Relaxed surfaces of CuNi2Zn2Al10 (Amm2)

Miller indices refer to the conventional cell with roughly a = 4.0 Å, b = 4.0 Å, c = 28.6 Å. A slab's termination, or an adsorbate's site, needn't be the most stable one. Unless it was free, the lattice is the bulk crystal's, which may come from another functional.

A (001) slab (10 Al, 1 Cu, 2 Ni and 2 Zn atoms), relaxed in PBEsol with the first 5 atoms held:
15
Lattice="3.9804 0 0 0 3.9966 0 0 0 26.6854" pbc="T T F"
Al 0 0 11.956
Al 1.99 1.998 11.961
Cu 1.99 0 13.439
Al 0 0 14.916
Al 1.99 1.998 14.913
Al 1.99 0 7.127
Al 0 1.998 7.108
Al 0 0 9.213
Al 1.99 1.998 9.209
Ni 0 1.998 10.542
Ni 0 1.998 16.37
Al 0 0 17.656
Al 1.99 1.998 17.661
Zn 1.99 0 19.453
Zn 0 1.998 19.581

A (001) slab (20 Al, 2 Cu, 4 Ni and 4 Zn atoms), relaxed in PBEsol with the first 12 atoms held:
30
Lattice="5.6406 0 0 0.023 5.6406 0 0 0 28.6182" pbc="T T F"
Ni 2.82 0 12.479
Ni 0.012 2.82 12.479
Al 1.416 1.41 13.894
Al 4.236 1.41 13.888
Al 1.427 4.23 13.888
Al 4.248 4.23 13.894
Cu 0 0 15.372
Cu 2.832 2.82 15.372
Al 1.416 1.41 16.846
Al 4.236 1.41 16.849
Al 1.427 4.23 16.849
Al 4.248 4.23 16.846
Zn 4.248 4.23 7.627
Al 0.034 0.034 9.126
Al 2.798 2.786 9.126
Al 2.782 0.038 9.164
Al 0.048 2.784 9.171
Al 4.247 4.231 11.12
Al 1.416 1.41 11.196
Al 4.236 1.409 11.157
Al 1.428 4.231 11.157
Ni 2.819 0.002 18.325
Ni 0.013 2.819 18.266
Al 1.396 1.43 19.607
Al 4.253 1.43 19.597
Al 1.407 4.213 19.597
Al 4.266 4.212 19.596
Zn 2.834 2.828 21.313
Zn 5.656 5.638 21.313
Zn 2.845 5.639 21.468
